Relaxed structures from a DFT study of a stack of SiO2 on the polar faces of 4H-SiC (model 4)

They can include metastable forms and reference structures, such as a clean host or a free molecule. Learned potentials proposed many of the starting structures, and made any amorphous part.

A periodic cell (C92H8O62Si118), relaxed in r2SCAN:
280
Lattice="11.0972 0 0 -0.4268 11.089 0 -0.2095 -0.4619 25.8273" pbc="T T T"
C 8.885 4.12 0.643
C 10.213 9.213 0.553
C 1.646 0.392 0.71
C 9.738 1.122 0.718
C 6.713 1.916 0.688
C 0.762 3.328 0.711
C 7.176 9.962 0.681
C 4.181 10.664 0.741
C 3.769 2.573 0.829
C 5.922 4.714 0.81
C 2.947 5.532 0.778
C -0.043 6.278 0.76
C 8.047 7.03 0.789
C 5.072 7.735 0.825
C 2.183 8.559 0.764
Si 6.316 0.15 1.255
Si 0.352 1.606 1.344
Si 8.452 2.371 1.297
Si 10.594 4.568 1.341
Si 1.681 6.786 1.304
Si 9.77 7.519 1.308
Si 0.805 9.745 1.31
Si 8.92 10.457 1.256
Si 3.349 0.84 1.375
Si 2.48 3.816 1.355
Si 7.629 5.303 1.372
Si 4.645 6.005 1.362
Si 6.772 8.237 1.381
Si 5.446 3.055 1.516
Si 3.843 8.97 1.513
C 6.352 0.127 3.196
C 0.365 1.598 3.234
C 8.473 2.349 3.212
C 10.604 4.557 3.236
C 1.664 6.789 3.22
C 9.767 7.523 3.217
C 0.797 9.724 3.214
C 8.914 10.461 3.182
C 3.357 0.845 3.265
C 5.479 3.059 3.35
C 2.492 3.812 3.255
C 7.627 5.293 3.263
C 4.658 6.017 3.264
C 6.778 8.256 3.265
C 3.812 8.985 3.347
Si 9.752 1.103 3.84
Si -0.051 6.291 3.848
Si 10.186 9.238 3.849
Si 7.205 9.985 3.847
Si 1.644 0.361 3.866
Si 6.782 1.832 3.885
Si 3.761 2.573 3.91
Si 0.785 3.324 3.869
Si 8.906 4.061 3.873
Si 5.928 4.798 3.911
Si 2.934 5.541 3.865
Si 8.064 7.024 3.873
Si 5.088 7.742 3.914
Si 2.078 8.498 3.883
Si 4.231 10.726 3.894
C 9.754 1.103 5.742
C -0.056 6.283 5.742
C 10.185 9.242 5.743
C 7.203 9.984 5.748
C 1.647 0.364 5.755
C 6.782 1.837 5.775
C 3.777 2.577 5.784
C 0.788 3.32 5.755
C 8.908 4.055 5.762
C 5.928 4.799 5.785
C 2.932 5.542 5.753
C 8.058 7.019 5.762
C 5.077 7.754 5.787
C 2.074 8.502 5.765
C 4.226 10.723 5.776
Si 8.058 0.609 6.404
Si 5.073 1.351 6.414
Si 2.068 2.094 6.396
Si 10.183 2.823 6.397
Si 7.208 3.563 6.41
Si 4.212 4.307 6.392
Si 1.222 5.047 6.376
Si 9.336 5.783 6.386
Si 6.351 6.523 6.41
Si 3.36 7.266 6.393
Si 0.365 8.008 6.386
Si 8.479 8.749 6.385
Si 5.502 9.487 6.407
Si 2.51 10.228 6.393
Si 10.609 10.966 6.383
C -0.058 -0.116 8.279
C 8.055 0.61 8.304
C 5.075 1.347 8.309
C 2.073 2.103 8.282
C 10.185 2.822 8.303
C 7.209 3.564 8.309
C 4.217 4.303 8.273
C 1.223 5.046 8.263
C 9.331 5.781 8.28
C 6.338 6.523 8.295
C 3.359 7.265 8.281
C 0.365 8.009 8.282
C 8.475 8.748 8.281
C 5.501 9.487 8.308
C 2.511 10.23 8.285
Si 1.656 0.381 8.897
Si 9.755 1.096 8.941
Si 6.78 1.842 8.944
Si 3.787 2.582 8.9
Si 0.793 3.334 8.919
Si 8.918 4.06 8.937
Si 5.917 4.792 8.914
Si 2.935 5.528 8.884
Si -0.056 6.271 8.89
Si 8.044 7.016 8.896
Si 5.061 7.763 8.923
Si 2.082 8.5 8.898
Si 10.181 9.252 8.899
Si 7.209 9.98 8.94
Si 4.215 10.711 8.941
C 1.662 0.393 10.768
C 9.748 1.093 10.85
C 6.78 1.844 10.843
C 3.792 2.576 10.772
C 0.792 3.341 10.817
C 8.922 4.065 10.844
C 5.91 4.786 10.798
C 2.938 5.515 10.752
C -0.051 6.271 10.764
C 8.038 7.014 10.766
C 5.057 7.765 10.819
C 2.082 8.497 10.776
C 10.185 9.257 10.779
C 7.209 9.981 10.845
C 4.213 10.706 10.85
Si 9.762 7.514 11.337
Si 3.367 0.881 11.439
Si 0.368 1.608 11.419
Si 5.47 3.06 11.449
Si 2.524 3.788 11.419
Si 7.612 5.289 11.422
Si 4.625 6.027 11.401
Si 1.667 6.75 11.36
Si 6.776 8.253 11.437
Si 0.811 9.756 11.367
Si 6.353 0.12 11.487
Si 8.485 2.346 11.495
Si 10.627 4.584 11.499
Si 3.761 8.977 11.488
Si 8.915 10.448 11.522
C 1.701 6.698 13.203
C 9.755 7.511 13.156
C 0.851 9.803 13.21
C 0.353 1.613 13.277
C 2.636 3.67 13.322
C 7.573 5.276 13.305
C 4.605 6.03 13.273
C 6.782 8.245 13.33
C 6.35 0.122 13.387
C 3.403 1.031 13.358
C 8.466 2.359 13.42
C 5.316 3.013 13.367
C 10.654 4.608 13.509
C 3.74 8.977 13.466
C 8.922 10.417 13.555
C 3.78 2.578 13.79
Si 8.103 7.016 13.831
Si 1.67 0.422 13.878
Si 5.817 4.775 13.902
Si 2.936 5.463 13.881
Si 0.007 6.479 13.946
Si 5.092 7.708 13.94
Si 1.907 8.428 13.939
Si 9.782 1.111 14.012
Si 6.733 1.861 14.014
Si 0.864 3.287 13.971
Si 8.867 4.112 14.029
Si 10.353 9.107 13.951
Si 4.19 10.758 13.981
Si 7.137 9.939 14.073
H 3.762 2.592 14.883
C 0.386 8.015 15.163
O 8.429 6.976 15.445
O 1.497 0.449 15.527
O 5.648 4.892 15.533
O 2.812 5.435 15.513
O 10.056 1.219 15.646
O 6.919 1.918 15.645
O 0.89 3.024 15.617
O 5.364 7.497 15.556
O 4.243 10.681 15.625
O 8.602 4.344 15.655
O 6.755 9.859 15.7
Si 0.471 1.544 16.186
H 0.388 8.071 16.245
Si 8.448 5.74 16.5
Si 5.6 6.198 16.516
Si 5.439 10.211 16.624
Si 2.885 5.494 17.123
Si 6.711 1.849 17.243
O 7.034 6.013 17.305
O 9.773 5.737 17.412
O 1.432 6.103 17.535
O 4.295 6.26 17.482
O 6.245 0.354 17.589
O 5.501 2.859 17.579
O 0.572 1.464 17.773
O 4.851 9.189 17.761
O 3.174 4.105 17.905
O 8.005 2.04 18.214
Si -0.034 6.21 18.242
O -0.365 7.766 18.577
Si 4.452 3.431 18.659
O 10.487 10.387 19.142
Si 0.233 0.878 19.236
Si 4.571 9.613 19.315
O 3.93 -0.267 19.47
O 3.739 2.285 19.499
O 0.04 5.241 19.559
Si -0.026 8.956 19.618
O 5.38 4.316 19.677
O 1.577 9.009 19.749
O 10.108 1.783 19.816
Si 8.488 1.977 19.777
O 5.957 9.979 20.005
O 1.578 0.934 20.137
Si 3.198 0.966 20.205
O 2.243 6.469 20.232
O 4.02 8.36 20.19
O 7.912 3.383 20.389
Si 2.519 8.023 20.621
O 7.938 0.763 20.718
Si 1.08 5.455 20.762
Si 6.429 3.892 20.854
O 8.259 9.283 20.938
O 10.579 8.491 21.092
Si 7.062 10.344 21.081
O 1.81 4.155 21.405
O 5.796 2.598 21.586
O 8.571 6.753 21.721
O 3.642 1.078 21.771
Si 9.154 8.262 21.799
O 6.535 5.142 21.872
O 0.391 6.177 22.039
O 2.137 8.216 22.201
Si 4.57 2.162 22.522
O 6.551 10.076 22.601
Si 7.486 6.106 22.745
Si 2.446 4.375 22.902
O 3.788 3.514 22.956
Si 1.388 7.027 23.03
O 2.615 5.957 23.299
O 6.634 7.379 23.373
O 9.186 8.563 23.406
Si 6.247 8.948 23.732
O 5.206 1.542 23.887
O 8.236 5.175 23.885
O 4.64 9.034 23.948
O 7.655 2.549 24.047
O 2.969 -0.344 24.143
O 0.999 1.436 24.109
O 10.122 3.256 24.092
O 1.472 3.934 24.088
O -0.022 10.064 24.075
O 0.332 7.471 24.177
Si 10.374 8.683 24.515
Si 8.653 3.733 24.576
Si 1.473 0.007 24.681
Si 0.474 2.849 24.692
Si 6.274 2.276 24.861
Si 3.467 9.627 24.876
O 7.041 9.466 25.052
O 5.744 3.837 25.218
O 2.455 8.329 25.201
H 9.536 0.67 25.445
H 2.775 5.08 25.515
H -0.256 5.799 25.493
H 7.798 6.568 25.525
H 3.626 2.123 25.562
H 4.803 7.279 25.559

A periodic cell (C92H8O62Si118), relaxed in HSE06:
280
Lattice="11.0972 0 0 -0.4268 11.089 0 -0.2095 -0.4619 25.8273" pbc="T T T"
C 10.215 9.211 0.566
C 1.644 0.392 0.732
C 9.737 1.123 0.734
C 6.709 1.918 0.702
C 0.76 3.33 0.728
C 8.883 4.123 0.661
C 7.174 9.961 0.679
C 3.769 2.574 0.848
C 5.921 4.714 0.822
C 2.945 5.534 0.796
C -0.041 6.281 0.779
C 8.046 7.03 0.808
C 5.069 7.736 0.844
C 2.185 8.563 0.777
C 4.179 10.664 0.763
Si 6.317 0.15 1.268
Si 8.449 2.373 1.311
Si 1.681 6.791 1.324
Si 9.77 7.52 1.326
Si 0.804 9.744 1.327
Si 8.918 10.457 1.265
Si 3.348 0.84 1.395
Si 0.349 1.608 1.361
Si 2.478 3.817 1.373
Si 10.593 4.571 1.356
Si 7.626 5.304 1.392
Si 4.645 6.004 1.379
Si 6.771 8.239 1.396
Si 5.445 3.056 1.534
Si 3.841 8.97 1.534
C 6.353 0.128 3.204
C 0.364 1.599 3.247
C 8.472 2.35 3.222
C 10.604 4.558 3.248
C 1.664 6.791 3.234
C 9.766 7.525 3.231
C 0.796 9.725 3.227
C 8.913 10.46 3.189
C 3.356 0.846 3.28
C 2.491 3.812 3.269
C 7.626 5.294 3.278
C 4.658 6.016 3.278
C 6.778 8.257 3.278
C 5.479 3.059 3.365
C 3.811 8.986 3.365
Si 9.751 1.103 3.848
Si 1.643 0.362 3.876
Si 6.783 1.832 3.894
Si 3.76 2.573 3.921
Si 0.784 3.325 3.879
Si 8.905 4.061 3.883
Si 5.927 4.798 3.923
Si 2.934 5.542 3.875
Si -0.051 6.292 3.857
Si 8.064 7.025 3.883
Si 5.088 7.742 3.925
Si 2.077 8.499 3.895
Si 10.185 9.239 3.858
Si 7.205 9.986 3.856
Si 4.232 10.727 3.904
C 9.753 1.103 5.747
C -0.056 6.284 5.748
C 10.184 9.243 5.75
C 1.647 0.365 5.762
C 6.783 1.836 5.781
C 3.777 2.577 5.792
C 0.787 3.32 5.761
C 8.908 4.055 5.769
C 5.928 4.799 5.794
C 2.932 5.542 5.759
C 8.058 7.02 5.769
C 5.077 7.753 5.795
C 2.073 8.502 5.774
C 7.203 9.985 5.753
C 4.226 10.724 5.783
Si 8.058 0.609 6.409
Si 5.074 1.351 6.418
Si 2.067 2.094 6.399
Si 10.183 2.823 6.401
Si 7.208 3.562 6.415
Si 4.212 4.307 6.396
Si 1.222 5.047 6.379
Si 9.336 5.782 6.39
Si 6.351 6.523 6.415
Si 3.36 7.266 6.397
Si 0.365 8.009 6.39
Si 8.478 8.75 6.388
Si 5.503 9.487 6.411
Si 2.51 10.229 6.396
Si 10.608 10.967 6.387
C -0.058 -0.115 8.279
C 8.056 0.61 8.305
C 5.076 1.346 8.31
C 2.073 2.103 8.282
C 10.185 2.821 8.303
C 7.21 3.563 8.31
C 4.218 4.302 8.273
C 1.223 5.045 8.262
C 9.331 5.78 8.279
C 6.338 6.522 8.296
C 3.36 7.264 8.281
C 0.365 8.009 8.282
C 8.475 8.748 8.28
C 5.501 9.487 8.309
C 2.512 10.23 8.285
Si 1.657 0.381 8.892
Si 9.755 1.096 8.94
Si 6.781 1.842 8.943
Si 3.788 2.582 8.897
Si 0.793 3.334 8.917
Si 8.919 4.059 8.935
Si 5.918 4.791 8.912
Si 2.935 5.527 8.88
Si -0.056 6.27 8.885
Si 8.044 7.016 8.892
Si 5.062 7.762 8.921
Si 2.083 8.5 8.893
Si 10.181 9.253 8.894
Si 7.21 9.979 8.939
Si 4.216 10.71 8.94
C 2.939 5.512 10.745
C 1.663 0.394 10.76
C 9.748 1.091 10.846
C 6.782 1.843 10.839
C 3.793 2.575 10.765
C 0.793 3.341 10.812
C 8.924 4.064 10.838
C 5.911 4.784 10.793
C -0.05 6.269 10.755
C 8.037 7.014 10.758
C 5.057 7.764 10.813
C 2.083 8.496 10.768
C 10.185 9.258 10.771
C 7.211 9.981 10.84
C 4.214 10.704 10.845
Si 1.668 6.749 11.347
Si 9.763 7.513 11.321
Si 3.368 0.88 11.431
Si 0.369 1.607 11.408
Si 5.471 3.058 11.442
Si 2.525 3.786 11.411
Si 7.614 5.288 11.412
Si 4.626 6.026 11.391
Si 6.777 8.252 11.428
Si 0.811 9.756 11.353
Si 6.354 0.119 11.48
Si 8.486 2.345 11.489
Si 10.629 4.584 11.493
Si 3.761 8.975 11.481
Si 8.915 10.446 11.518
C 9.756 7.51 13.136
C 1.705 6.693 13.187
C 0.853 9.806 13.192
C 3.408 1.038 13.347
C 0.353 1.612 13.263
C 2.644 3.661 13.311
C 7.574 5.274 13.292
C 4.605 6.029 13.26
C 6.783 8.244 13.317
C 6.352 0.122 13.378
C 8.468 2.359 13.41
C 5.309 3.01 13.357
C 10.659 4.611 13.494
C 3.736 8.975 13.452
C 8.924 10.412 13.542
C 3.782 2.575 13.771
Si 8.105 7.014 13.812
Si 1.673 0.424 13.861
Si 5.819 4.774 13.884
Si 2.938 5.457 13.866
Si 0.009 6.481 13.922
Si 5.091 7.707 13.922
Si 1.905 8.425 13.915
Si 10.357 9.104 13.928
Si 9.784 1.107 13.995
Si 6.734 1.862 14.004
Si 0.867 3.284 13.955
Si 8.872 4.116 14.014
Si 4.19 10.756 13.966
Si 7.137 9.936 14.06
H 3.764 2.59 14.863
C 0.388 8.014 15.134
O 8.442 6.979 15.422
O 1.499 0.447 15.507
O 5.656 4.896 15.511
O 2.812 5.429 15.498
O 5.366 7.498 15.536
O 10.059 1.209 15.626
O 6.922 1.92 15.633
O 0.886 3.017 15.597
O 8.616 4.355 15.637
O 4.241 10.668 15.608
O 6.75 9.856 15.685
Si 0.471 1.537 16.164
H 0.393 8.072 16.214
Si 8.458 5.748 16.479
Si 5.607 6.2 16.491
Si 5.436 10.207 16.608
Si 2.894 5.49 17.105
Si 6.714 1.842 17.229
O 7.042 6.021 17.276
O 9.779 5.748 17.396
O 1.441 6.091 17.524
O 4.302 6.259 17.454
O 6.241 0.35 17.566
O 5.51 2.854 17.57
O 0.566 1.455 17.752
O 4.847 9.198 17.757
O 3.194 4.108 17.892
O 7.998 2.02 18.212
Si -0.025 6.211 18.226
Si 4.465 3.43 18.647
O -0.346 7.768 18.559
O 10.5 10.384 19.128
Si 0.236 0.875 19.217
Si 4.568 9.617 19.312
O 3.931 -0.264 19.48
O 3.748 2.287 19.484
O 0.042 5.25 19.547
Si -0.024 8.953 19.608
O 5.396 4.309 19.665
O 10.105 1.766 19.799
Si 8.486 1.961 19.772
O 1.575 9.005 19.756
O 5.95 9.978 20.009
O 1.583 0.946 20.115
Si 3.201 0.977 20.199
O 2.242 6.466 20.236
O 4.014 8.361 20.18
O 7.915 3.369 20.38
Si 2.518 8.019 20.62
O 7.937 0.755 20.721
Si 6.44 3.892 20.845
Si 1.071 5.46 20.758
O 8.246 9.281 20.952
O 10.563 8.492 21.074
Si 7.051 10.34 21.09
O 1.783 4.16 21.411
O 5.802 2.611 21.589
O 8.573 6.759 21.74
O 3.64 1.105 21.765
Si 9.151 8.267 21.805
O 6.552 5.146 21.857
O 0.378 6.187 22.027
O 2.137 8.208 22.198
Si 4.571 2.184 22.518
O 6.535 10.067 22.608
Si 7.483 6.109 22.751
O 3.788 3.538 22.931
Si 2.431 4.373 22.9
Si 1.375 7.026 23.021
O 2.588 5.951 23.302
O 6.627 7.379 23.378
O 9.198 8.573 23.408
Si 6.238 8.944 23.743
O 5.199 1.577 23.891
O 8.219 5.175 23.897
O 4.634 9.034 23.975
O 0.969 1.424 24.136
O 7.655 2.553 24.074
O 10.121 3.275 24.114
O 1.487 3.904 24.095
O -0.013 10.058 24.096
O 2.967 -0.341 24.172
O 0.333 7.47 24.176
Si 10.379 8.68 24.524
Si 8.648 3.74 24.595
Si 1.47 0.005 24.705
Si 0.468 2.847 24.709
Si 6.269 2.288 24.878
Si 3.462 9.626 24.902
O 7.029 9.45 25.066
O 5.746 3.842 25.249
O 2.449 8.336 25.234
H 9.537 0.675 25.463
H 2.767 5.08 25.534
H -0.251 5.808 25.513
H 7.798 6.561 25.545
H 3.629 2.121 25.584
H 4.798 7.284 25.58
